Relaxed structures: amorphous Be0.8Zr0.2O1.2 on 4H-SiC

The learned potential PET-MAD made the insulator by melting and quenching. DFT then relaxed each cell, the stacks only partly.

A cell of the glass alone (48 Be, 72 O and 12 Zr atoms), relaxed in r2SCAN:
132
Lattice="10.9272 0.2205 0.0604 0.2205 10.8747 0.0293 0.0604 0.0293 10.9904" pbc="T T T"
Be 7.528 2.038 0.061
O 9.109 2.428 0.099
O 8.962 6.25 0.185
O 3.126 10.662 0.225
O 4.462 1.901 0.504
Zr 5.244 3.776 0.616
Zr 7.109 6.954 0.703
Be 2.532 6.751 0.995
Be 0.854 8.291 0.959
O 7.889 8.891 0.996
Be 5.679 0.996 1.061
Be 10.236 2.17 1.151
O 1.04 6.713 1.171
Be 10.151 10.415 1.186
O 6.676 2.368 1.453
Zr 3.917 9.245 1.509
O 5.808 5.71 1.598
Be 9.256 5.633 1.696
Be 9.106 8.339 1.731
O 10.188 0.791 1.901
O 10.467 9.038 1.92
O 0.418 2.662 1.95
O 1.969 9.028 1.973
O 5.19 10.734 2.097
O 8.312 4.457 2.17
O 3.54 6.877 2.159
Be 7.641 3.123 2.327
O 4.082 4.089 2.324
O 8.636 7.078 2.446
Be 4.556 5.657 2.593
Be 0.561 6.332 2.57
O 10.516 5.377 2.692
Be 0.396 3.834 3.019
Be 0.803 8.875 3.081
Zr 0.199 1.184 3.545
O 4.071 9.078 3.705
O 2.228 1.389 3.815
O 7.681 2.692 3.771
O 0.991 7.33 3.751
Zr 3.272 3.052 3.87
O 1.691 4.308 3.975
Be 8.342 7.326 3.974
O 7.126 10.912 4.013
Be 8.437 10.169 4.053
O 5.009 1.937 4.172
O 10.435 3.269 4.235
Zr 8.839 4.708 4.224
O 4.589 5.932 4.226
O 0.658 9.93 4.203
Zr 5.211 10.78 4.237
O 7.384 6.191 4.347
Zr 3.128 7.312 4.298
O 9.196 0.431 4.417
Be 7.917 1.345 4.526
Be 6.31 2.677 4.643
O 8.498 8.764 4.627
Be 6.07 5.768 4.959
O 9.796 6.385 5.107
Be 0.382 6.817 5.215
O 6.182 4.077 5.308
Be 1.558 4.56 5.578
O 1.804 6.116 5.817
O 7.21 1.841 5.905
Be 10.362 3.174 5.89
O 10.799 1.532 5.97
O 3.345 3.518 5.982
Be 7.668 9.07 6.016
Zr 10.56 10.249 5.998
O 8.877 3.824 6.069
O 6.088 8.975 6.063
O 3.326 7.991 6.244
Be 9.349 7.306 6.285
O 4.449 0.305 6.414
Be 7.463 3.43 6.44
O 10.737 8.119 6.387
O 0.558 3.844 6.511
O 5.924 6.228 6.472
Be 1.173 1.035 6.64
O 8.438 10.332 6.815
O 1.496 10.351 6.758
Zr 4.946 4.535 6.927
Be 7.469 0.798 6.965
Be 6.468 7.553 7.019
Be 2.569 6.797 7.085
O 8.119 7.884 7.101
Be 3.298 2.404 7.15
Zr 4.396 9.354 7.274
O 2.044 1.746 7.643
Be 5.096 0.89 7.815
O 6.734 3.895 7.815
O 3.752 5.89 7.903
O 4.635 2.473 7.987
Be 0.621 3.627 8.03
Be 10.89 7.956 8.051
Be 8.614 9.256 8.148
Be 1.796 10.294 8.216
O 6.74 1.175 8.252
O 1.562 7.247 8.298
O 5.558 7.941 8.368
O 10.218 9.367 8.422
Be 6.19 2.632 8.629
Be 0.855 5.924 8.784
O 10.319 6.609 8.762
O 2.861 9.368 8.826
O 10.818 2.775 8.929
O 5.294 10.464 8.919
O 1.484 4.57 8.992
Be 1.191 1.709 9.174
Be 7.323 4.412 9.332
O 0.859 0.132 9.364
O 8.855 4.465 9.354
O 7.565 9.513 9.362
Be 6.766 10.985 9.433
Be 2.097 8.096 9.537
Be 6.017 8.988 9.498
Be 9.407 5.833 9.727
Zr 4.615 6.498 9.655
Be 9.625 3.191 9.78
Be 10.751 10.051 9.77
Be 2.515 3.826 9.904
O 6.469 5.696 10.019
O 6.671 3.087 10.069
O 2.267 2.322 10.2
Be 2.097 10.145 10.274
O 3.872 4.59 10.351
O 1.047 8.888 10.484
O 3.067 7.358 10.615
O 9.661 10.415 10.782
O 6.892 0.524 10.903
O 5.555 8.217 10.905
Be 8.146 10.037 10.858
Be 3.208 1.377 10.965

A cell of the glass alone (48 Be, 72 O and 12 Zr atoms), relaxed in r2SCAN:
132
Lattice="10.8423 -0.0444 -0.1135 -0.0444 10.9052 0.0643 -0.1135 0.0643 11.0885" pbc="T T T"
Be 10.351 1.916 -0.028
O 7.885 4.941 0.103
O 2.381 0.599 0.238
O 6.591 2.689 0.163
Be 7.918 3.392 0.227
O 3.736 4.525 0.154
Be 9.399 5.195 0.236
O 5.437 9.21 0.23
Be 0.966 10.584 0.259
Be 5.933 10.69 0.347
O 10.456 0.398 0.72
O 9.253 2.799 0.678
O 1.81 6.622 0.733
O 1.268 9.205 0.875
O 8.553 8.847 0.965
O 4.886 0.848 1.062
Be 3.471 0.243 1.217
O 7.269 0.251 1.283
Be 6.3 1.681 1.308
Be 5.641 8.306 1.439
O 9.823 5.943 1.562
O 6.32 6.914 1.609
Be 3.775 4.402 1.764
O 2.886 3.064 1.903
O 5.497 4.571 1.921
Be 9.663 3.153 2.123
Zr 8.424 7.235 2.197
Be 10.254 10.827 2.297
O 0.246 3.746 2.382
Be 2.213 6.682 2.407
Be 1.326 9.13 2.354
Be 0.127 5.272 2.499
O 3.578 5.849 2.616
Be 5.195 6.031 2.571
Be 3.666 9.083 2.691
O 3.283 10.58 2.714
Be 7.708 0.139 2.773
O 6.249 2.132 2.826
Be 1.577 3.045 2.763
O 5.111 8.707 2.842
O 2.437 8.237 3.014
O 9.16 0.503 3.081
O 8.647 3.406 3.247
O 0.312 9.873 3.166
O 1.076 6.032 3.408
Zr 4.948 0.694 3.513
Zr 6.733 4.009 3.533
O 7.746 5.886 3.668
O 9.14 8.225 3.766
O 6.631 10.566 3.904
O 1.491 2.394 4.149
O 5.414 5.697 4.217
Be 10.424 9.066 4.236
Be 5.869 9.152 4.244
Be 3.804 5.699 4.296
Be 9.654 0.575 4.547
Be 6.63 6.587 4.509
O 4.222 2.004 4.749
Be 8.732 2.931 4.736
Be 2.778 2.782 4.918
O 3.073 4.434 4.886
O 6.776 8.041 4.911
Be 0.302 2.824 5.015
O 9.842 1.977 5.146
Be 8.317 8.168 5.081
O 4.597 9.824 5.195
O 3.225 6.924 5.259
O 0.587 8.084 5.303
Zr 2.589 8.968 5.275
O 9.951 10.202 5.321
O 7.357 3.364 5.399
Zr 1.303 5.917 5.477
O 0.162 4.231 5.727
O 1.701 10.487 6.263
Be 4.367 2.067 6.361
Be 3.441 4.154 6.439
Be 0.201 10.095 6.441
O 8.92 7.873 6.463
O 2.724 2.655 6.554
Be 10.519 7.83 6.633
Be 5.261 10.253 6.625
O 5.063 0.813 6.989
O 4.924 3.515 6.994
Be 3.44 6.883 7.004
Be 10.489 4.048 7.101
O 2.699 5.386 7.139
O 2.758 8.382 7.175
Zr 7.014 3.975 7.342
O 7.008 5.971 7.33
O 0.323 6.536 7.306
O 9.103 3.609 7.587
O 6.078 9.283 7.582
O 0.08 9.158 7.705
Be 1.938 2.598 7.917
O 4.595 6.956 7.986
Zr 7.527 8.044 7.958
O 0.747 3.826 8.272
O 1.447 1.196 8.407
Be 5.792 6.116 8.407
Zr 2.036 10.047 8.393
Be 4.799 0.748 8.51
Be 2.13 4.769 8.475
Be 8.8 2.454 8.596
Be 4.553 3.434 8.655
Be 0.887 6.849 8.705
O 7.293 2.529 8.76
O 3.961 10.39 8.917
O 2.967 3.494 8.964
O 5.578 4.661 9.103
Be 10.366 8.969 9.123
Be 0.18 0.901 9.189
O 8.751 9.157 9.228
O 4.781 2.014 9.418
O 9.663 1.501 9.487
O 1.841 5.869 9.54
Zr 4.583 8.429 9.487
O 6.487 7.132 9.555
Be 0.304 3.934 9.794
O 2.545 8.58 9.814
O 0.327 10.356 9.821
Be 6.343 1.907 9.874
O 0.195 7.655 9.891
O 6.697 0.296 10.03
O 10.399 5.055 10.331
O 0.817 2.794 10.732
Be 0.61 6.233 10.672
Be 2.896 6.026 10.846
O 4.24 6.869 10.831
Zr 8.44 10.475 10.83
Zr 2.837 2.599 10.893
Be 1.491 8.182 10.943
Zr 5.713 5.444 11.015

A cell of the glass alone (48 Be, 72 O and 12 Zr atoms), relaxed in r2SCAN:
132
Lattice="11.2871 0.1559 0.1482 0.1559 10.9175 0.1532 0.1482 0.1532 10.987" pbc="T T T"
Be 7.18 4.241 0.243
O 7.067 1.183 0.264
Be 9.458 8.692 0.354
Be 7.771 10.666 0.748
O 3.134 6.206 0.765
O 1.631 8.359 0.785
O 10.312 1.301 0.922
O 6.366 9.763 0.93
O 8.165 7.959 1.063
O 10.617 9.516 1.118
Be 9.258 2.484 1.271
O 7.492 5.458 1.257
O 3.576 10.781 1.296
Be 4.721 2.873 1.448
Be 2.227 3.093 1.362
O 6.141 3.577 1.362
Be 2.832 7.599 1.365
Be 10.292 4.804 1.498
Be 8.493 6.521 1.513
Be 6.775 2.147 1.587
Be 3.794 5.225 1.72
Be 0.447 8.619 1.729
O 1.524 1.835 1.913
O 3.51 3.739 1.948
Be 2.371 0.593 2.032
O 5.326 1.454 2.018
Be 7.262 8.95 2.038
Be 10.109 10.794 1.952
Be 11.28 1.703 2.174
O 10.31 3.413 2.236
O 9.841 6.117 2.179
Be 6.46 4.848 2.288
O 3.832 8.204 2.346
O 8.438 10.481 2.255
O 8.182 2.176 2.495
O 5.007 5.841 2.527
Be 5.149 7.404 2.458
Be 3.721 9.764 2.586
O 10.863 0.388 3.145
Be 7.837 0.737 3.06
O 6.372 8.172 3.066
O 0.536 8.597 3.218
O 2.43 10.56 3.414
Be 5.297 0.811 3.511
Be 9.334 3.091 3.476
Be 9.884 5.76 3.628
Be 0.92 10.127 3.694
O 4.79 10.204 3.733
O 6.46 4.534 3.897
Be 5.118 5.195 4.006
O 6.763 0.695 4.139
Be 5.485 8.896 4.112
O 9.042 4.632 4.329
O 4.164 1.466 4.493
Be 3.534 10.899 4.593
O 9.734 2.238 4.747
O 10.776 6.321 4.722
Be 7.576 4.273 4.85
O 4.075 5.519 5.065
Be 3.766 7.029 5.055
Zr 0.367 7.913 5.116
O 2.387 7.635 5.239
O 4.844 8.113 5.312
O 0.731 9.98 5.288
Zr 10.329 0.469 5.561
Be 7 0.626 5.641
Be 9.906 5.487 5.713
Be 9.373 3.278 5.856
O 7.838 3.44 6.124
Be 8.416 9.311 6.141
O 2.555 3.041 6.225
O 9.874 8.803 6.186
O 3.245 10.661 6.186
O 8.508 10.867 6.175
O 7.251 8.359 6.336
Zr 4.026 1.608 6.413
O 10.436 4.22 6.599
Be 5.745 8.437 6.552
O 5.932 0.765 6.763
O 9.06 6.295 6.803
O 11.252 1.532 6.898
Zr 2.954 8.743 6.95
Zr 3.62 4.795 6.973
Be 7.567 6.92 7.109
O 5.002 3.334 7.217
O 6.45 5.847 7.223
O 0.777 7.657 7.231
Zr 0.87 3.007 7.436
O 1.637 4.948 7.546
O 3.586 6.776 7.608
O 4.886 9.091 7.642
Be 9.741 5.182 7.792
Zr 6.969 4.053 7.925
Be 1.008 6.272 8.087
Zr 9.989 7.94 8.138
Be 6.539 0.806 8.193
O 10.746 6.07 8.638
O 2.435 2.292 8.741
O 8.853 4.35 8.698
O 8.026 7.772 8.734
O 7.107 2.055 8.783
O 10.59 9.828 8.753
Be 4.877 10.089 8.778
O 2.567 8.89 8.954
O 3.807 0.228 9.315
O 3.842 4.683 9.32
O 6.311 10.465 9.337
Be 2.353 0.861 9.36
Be 9.573 10.701 9.517
O 9.477 1.247 9.556
O 11.148 3.112 9.592
O 1.439 6.653 9.636
Zr 3.469 6.771 9.686
O 0.964 0.326 9.87
Be 3.021 3.289 9.874
Be 9.688 3.872 9.892
O 6.434 4.524 9.92
Be 8.116 1.964 10.023
Be 5.06 3.968 10.039
Zr 0.895 9.184 10.006
Be 11.182 6.443 10.194
O 5.142 7.867 10.23
Zr 6.962 8.603 10.215
Be 10.885 1.508 10.252
Be 0.59 3.878 10.443
O 10.488 7.881 10.364
O 8.69 9.968 10.556
O 4.467 2.662 10.725
Zr 5.125 0.612 11.004
O 8.69 3.349 10.998
O 1.962 3.687 10.951
O 10.848 5.11 11.02

A cell of the glass alone (48 Be, 72 O and 12 Zr atoms), relaxed in r2SCAN:
132
Lattice="10.8911 -0.1218 0.022 -0.1218 10.7479 0.1412 0.022 0.1412 10.9402" pbc="T T T"
O 5.796 0.629 0.141
Be 2.333 1.822 0.208
Be 0.846 9.218 0.214
Zr 3.781 4.534 0.316
Zr 6.885 2.434 0.375
O 8.062 8.424 0.374
O 4.808 2.834 0.469
O 4.245 7.689 0.633
O 2.233 3.301 0.809
O 3.189 0.769 0.932
O 9.459 6.245 0.993
O 10.622 9.997 0.955
Be 4.668 1.361 1.103
O 10.463 2.628 1.079
O 2.196 6.197 1.316
Be 2.85 7.613 1.318
Be 6.3 5.11 1.51
O 1.997 8.935 1.497
O 8.116 0.859 1.624
O 6.739 6.673 1.554
Zr 9.344 4.349 1.676
Be 5.148 6.912 1.815
Be 2.973 10.186 1.794
Be 1.021 3.114 1.882
Be 7.52 8.113 1.902
Zr 10.241 0.654 2.011
O 4.753 5.275 2.02
O 7.184 3.843 2.062
O 6.455 9.474 2.093
O 5.698 1.714 2.45
Be 1.118 6.002 2.428
Be 9.633 6.913 2.649
Be 0.808 8.742 2.596
O 0.61 4.494 2.685
Be 5.063 9.052 2.671
O 1.07 1.751 2.794
O 0.331 7.295 2.791
O 8.653 8.097 2.969
O 3.884 9.964 3.007
O 4.862 7.641 3.133
Be 6.23 3.021 3.241
Zr 7.033 0.373 3.336
O 9.175 5.539 3.338
O 0.524 10.042 3.452
Be 1.546 0.542 3.607
Be 4.48 5.124 3.551
O 9.141 0.622 3.89
Be 0.192 4.055 4.169
O 5.418 4.109 4.228
O 3.369 5.946 4.214
O 7.186 2.371 4.441
O 9.674 3.283 4.357
Be 8.476 8.664 4.354
Be 8.903 4.647 4.501
Be 4.281 7.265 4.526
Be 3.716 10.045 4.623
O 7.2 9.45 4.695
O 2.584 0.345 4.753
Be 8.758 2.027 4.799
Be 0.215 9.603 4.969
Be 2.915 1.809 5.141
O 5.183 10.696 5.112
Be 6.687 3.716 5.283
Be 9.506 -0.019 5.38
O 4.294 2.204 5.391
O 0.908 4.773 5.357
Be 2.491 5.476 5.362
O 9.561 9.011 5.366
O 7.803 4.826 5.512
O 3.664 8.481 5.543
O 5.607 6.936 5.577
Be 4.577 3.664 5.697
O 1.022 8.523 5.655
Be 6.123 9.636 5.71
O 1.651 2.316 5.816
O 0.121 0.152 5.851
Be 5.2 1.152 5.913
Be 1.466 0.832 6.192
O 8.676 1.131 6.199
O 3.245 4.335 6.235
Be 0.53 6.012 6.296
Be 2.276 8.097 6.424
Be 10.55 8.08 6.368
Be 1.64 3.677 6.457
O 2.039 6.484 6.563
Be 4.807 7.918 6.573
O 5.866 3.79 6.691
O 10.153 6.576 6.731
Zr 6.917 6.077 6.777
O 5.766 9.16 7.135
O 5.724 1.206 7.377
O 7.913 7.701 7.481
Be 0.053 10.348 7.532
O 1.818 0.268 7.608
Be 5.9 2.682 7.813
O 4.563 6.847 7.812
O 1.331 4.126 8.033
Zr 3.098 5.356 8.031
Be 9.447 7.362 7.996
O 10.6 8.705 7.953
Zr 8.635 1.21 8.213
O 2.399 8.447 8.172
Be 6.947 8.737 8.197
Be 5.513 10.516 8.205
O 10.412 0.505 8.489
O 9.334 3.212 8.499
Be 2.613 10.017 8.586
O 7.168 5.325 8.691
O 7.184 10.257 8.831
Be 0.949 8.59 9.001
O 4.195 10.035 9.018
Be 1.065 0.633 9.091
O 6.695 3.025 9.149
O 4.381 4.28 9.13
Be 8.103 4.006 9.165
Be 5.931 4.504 9.389
O 9.321 6.738 9.42
O 6.234 7.99 9.528
Zr 4.203 8.057 9.487
Zr 0.134 3.54 9.627
O 1.451 9.993 9.843
O 1.359 1.916 9.945
O 2.871 6.233 9.893
O 8.319 1.333 10.243
O 0.691 7.775 10.443
O 0.384 5.301 10.501
Zr 7.599 6.717 10.471
Be 10.342 6.599 10.563
O 8.47 4.159 10.739
O 6.013 5.153 10.847
Be 1.541 6.418 10.762
Zr 7.28 10.363 11.008

A cell of the glass alone (48 Be, 72 O and 12 Zr atoms), relaxed in r2SCAN:
132
Lattice="10.8721 0.099 0.0089 0.099 11.0944 -0.1158 0.0089 -0.1158 10.9391" pbc="T T T"
O 3.289 7.061 0.028
O 1.4 5.044 0.254
O 8.459 6.559 0.441
O 2.825 9.775 0.398
O 0.825 2.43 0.758
O 8.967 2.14 0.879
Zr 10.351 5.97 0.857
Be 9.335 9.245 0.865
Be 2.414 2.551 1.045
O 10.663 8.328 1.027
O 5.843 4.559 1.083
Be 3.159 8.416 1.157
Be 7.504 1.986 1.34
Be 10.269 2.893 1.316
Zr 5.128 6.438 1.37
Zr 4.295 10.881 1.365
O 4.786 8.634 1.562
Be 1.833 5.03 1.722
O 6.292 10.938 1.658
O 8.201 8.777 1.778
O 3.246 1.482 1.921
Be 8.173 7.168 1.925
O 2.699 3.857 2.07
O 10.09 4.291 2.062
O 1.092 6.296 2.25
Be 6.607 3.979 2.272
Be 0.701 8.052 2.359
O 6.868 2.483 2.638
O 6.671 6.982 2.641
O 2.304 8.34 2.562
Zr 6.498 9.256 2.636
O 3.874 6.306 2.936
O 9.331 6.6 2.873
Be 2.32 6.753 3.245
Be 9.707 5.141 3.31
O 7.288 4.622 3.493
O 10.773 8.841 3.486
O 4.068 10.408 3.507
O 10.548 0.562 3.575
Zr 3.268 2.683 3.608
Be 2.965 9.193 3.788
Be 7.441 3.139 3.93
Be 0.275 10.229 3.97
Be 6.985 6.031 4.08
Be 0.11 1.648 4.282
O 1.44 2.514 4.277
Be 4.481 6.87 4.278
O 7.43 9.183 4.398
O 1.907 6.146 4.627
O 1.874 10.184 4.647
O 10.213 4.855 4.748
O 3.784 8.132 4.8
Zr 9.379 8.182 4.75
O 3.922 4.082 4.904
Be 3.323 10.942 4.929
O 5.655 6.169 5.014
O 8.004 2.723 5.266
O 8.022 6.447 5.298
O 3.493 1.422 5.379
Be 0.643 5.629 5.391
Be 2.803 5.17 5.454
O 10.378 9.913 5.608
O 10.338 2.235 5.674
Be 9.651 3.656 5.651
Be 8.891 1.518 5.784
Be 4.944 4.942 5.894
Be 7.059 9.105 5.878
Be 9.277 5.721 5.957
Be 0.995 10.149 6.012
O 10.492 6.898 6.117
Be 6.738 6.098 6.343
Zr 1.735 2.493 6.397
O 1.581 4.566 6.411
O 3.778 5.8 6.631
O 8.369 8.806 6.56
O 3.63 10.364 6.57
O 8.341 0.455 6.71
Be 4.346 1.667 6.74
Be 7.65 3.586 6.652
O 5.809 9.162 6.719
Be 9.265 10.223 6.727
O 6.266 4.452 6.751
O 8.974 4.458 6.818
Zr 3.411 8.072 6.819
Be 5.132 10.526 6.828
O 1.093 0.478 7.012
O 5.591 0.835 7.09
O 1.628 9.195 7.165
O 3.419 2.549 7.631
Be 2.492 5.409 7.588
Be 2.376 10.66 7.579
Be 7.115 1.001 7.668
O 6.6 6.824 7.7
O 1.96 6.875 7.702
O 7.423 2.583 7.957
Be 0.173 1.162 8.12
O 0.606 2.646 8.095
Zr 0.242 7.807 8.055
Be 6.031 8.299 8.071
Be 8.551 8.594 8.118
O 9.763 9.703 8.171
Be 6.321 3.815 8.327
O 9.255 7.215 8.603
O 4.445 8.151 8.587
Be 3.64 3.432 9.041
O 2.55 4.753 9.041
O 7.253 8.809 9.059
O 2.499 -0.001 9.182
O 7.208 0.404 9.29
O 10.085 1.006 9.29
O 5.122 3.648 9.313
Zr 7.572 6.427 9.467
Be 10.155 10.469 9.531
O 7.353 4.422 9.6
Be 7.803 10.114 9.713
Be 3.421 1.034 9.845
Zr 8.607 2.49 9.804
O 0.703 9.431 9.795
Zr 1.027 3.339 9.926
O 0.722 6.864 9.946
Be 4.426 7.364 9.886
Be 2.074 10.081 10.078
Be 6.091 0.998 10.197
Be 2.117 5.978 10.198
O 2.92 2.456 10.307
O 9.966 4.026 10.276
O 5.765 6.805 10.418
O 4.693 0.497 10.525
Be 6.073 3.731 10.565
O 9.068 10.037 10.625
Be 0.56 8.208 10.67
O 6.727 2.245 10.908

A cell of the glass alone (48 Be, 72 O and 12 Zr atoms), relaxed in r2SCAN:
132
Lattice="11.0834 -0.1404 -0.0848 -0.1404 10.9802 0.0295 -0.0848 0.0295 11.1352" pbc="T T T"
O 4.873 0.305 0.013
O 1.398 8.941 0.036
O 10.073 9.906 -0.002
O 5.158 8.857 0.131
Be 10.84 8.492 0.239
Be 8.529 9.729 0.216
Be 4.843 5.119 0.417
Be 8.254 1.649 0.462
O 8.376 5.827 0.565
Be 8.977 7.294 0.564
O 7.837 8.433 0.551
O 6.817 2.023 0.693
O 5.912 6.432 0.893
Be 6.341 8.102 0.937
Be 1.638 1.713 0.952
Zr 10.948 3.818 0.971
Be 5.669 1.108 1.11
Be 1.891 9.924 1.218
Be 4.643 10.099 1.21
O 9.605 1.67 1.255
Be 6.293 3.339 1.338
O 1.169 5.407 1.36
O 3.196 7.077 1.484
O 10.34 7.635 1.548
O 1.405 0.267 1.643
O 4.058 4.708 1.786
O 3.293 9.659 1.815
Be 8.415 5.246 1.986
Be 2.697 5.603 1.976
O 5.024 2.336 2.162
O 5.758 -0.042 2.3
O 1.222 2.649 2.343
O 7.059 4.185 2.43
O 9.813 4.637 2.417
O 5.93 8.302 2.537
Be 9.28 1.274 2.642
Be 4.049 3.434 2.633
Zr 6.075 6.285 2.904
Zr 0.276 6.689 2.919
Be 5.42 1.229 3.175
O 8.008 6.367 3.23
Zr 3.31 8.157 3.231
Be 6.021 9.68 3.347
O 1.394 8.319 3.444
O 10.133 0.268 3.458
Zr 1.008 1.044 3.54
O 8.193 1.898 3.565
Be 7.835 3.409 3.56
O 2.19 5.738 3.55
O 3.488 3.404 4.098
Be 8.895 5.593 4.232
O 4.642 6.676 4.268
O 4.572 9.564 4.338
O 7.275 10.076 4.312
Be 2.345 4.434 4.355
O 5.057 1.315 4.647
O 10.315 6.148 4.555
O 2.579 0.27 4.661
Be 4.182 0.001 4.814
O 8.194 4.284 4.772
Zr 8.79 0.489 5.047
Be 4.166 2.502 5.134
O 0.276 1.765 5.412
O 1.387 4.293 5.63
Be 4.024 6.655 5.663
Be 6.78 9.711 5.7
Be -0.089 5.674 5.873
Be 4.514 9.065 5.935
Be 8.822 3.658 5.979
Be 2.451 10.71 6.155
O 3.454 7.959 6.266
O 8.763 2.159 6.384
Be 2.053 5.455 6.416
O 5.981 8.605 6.351
O 9.672 10.296 6.434
O 10.04 4.49 6.545
O 3.578 5.41 6.457
O 4.012 10.597 6.499
O 4.194 2.758 6.711
O 0.981 6.458 6.704
O 7.173 10.869 6.666
Zr 0.311 2.974 6.912
Be -0.097 9.862 7.014
Be 4.487 4.315 7.069
O 1.357 10.366 7.079
O 7.663 6.265 7.181
Be 9.069 5.46 7.611
Be 8.536 10.231 7.602
Zr 5.584 0.771 7.662
Be 3.323 7.618 7.797
Be 8.956 1.824 7.894
Be 3.25 2.313 7.928
Be 0.578 7.233 7.968
O 5.471 4.737 8.097
Zr 6.729 7.766 8.064
O -0.098 8.787 8.161
O 1.842 2.746 8.289
Be 7.005 5.143 8.313
O 10.134 6.415 8.308
O 8.405 8.812 8.338
O 10.211 2.489 8.504
O 8.329 4.336 8.462
O 8.774 0.445 8.617
O 4.636 7.403 8.593
O 3.925 1.251 8.781
O 2.058 7.574 8.784
Be 9.705 7.978 8.789
O 6.583 1.827 9.039
O 6.013 10.299 9.015
Zr 1.53 9.764 9.139
Be 5.035 5.892 9.151
Be 7.353 0.371 9.513
O 0.825 0.528 9.498
Be 9.349 3.648 9.453
O 6.655 6.256 9.543
O 3.436 9.632 9.587
Be 1.518 2.042 9.819
Be 10.145 6.062 9.842
Be 4.906 10.022 10.132
Zr 10.095 0.844 10.335
Be 3.805 1.199 10.332
Be 6.888 2.843 10.312
O 10.347 4.63 10.283
O 3.966 5.764 10.339
O 9.937 7.526 10.344
O 8.546 2.664 10.394
Zr 3.382 7.679 10.654
O 7.991 0.167 10.942
O 2.664 1.905 10.948
O 0.415 2.402 10.982
Be 6.901 5.69 11.023
O 6.064 4.187 11.066
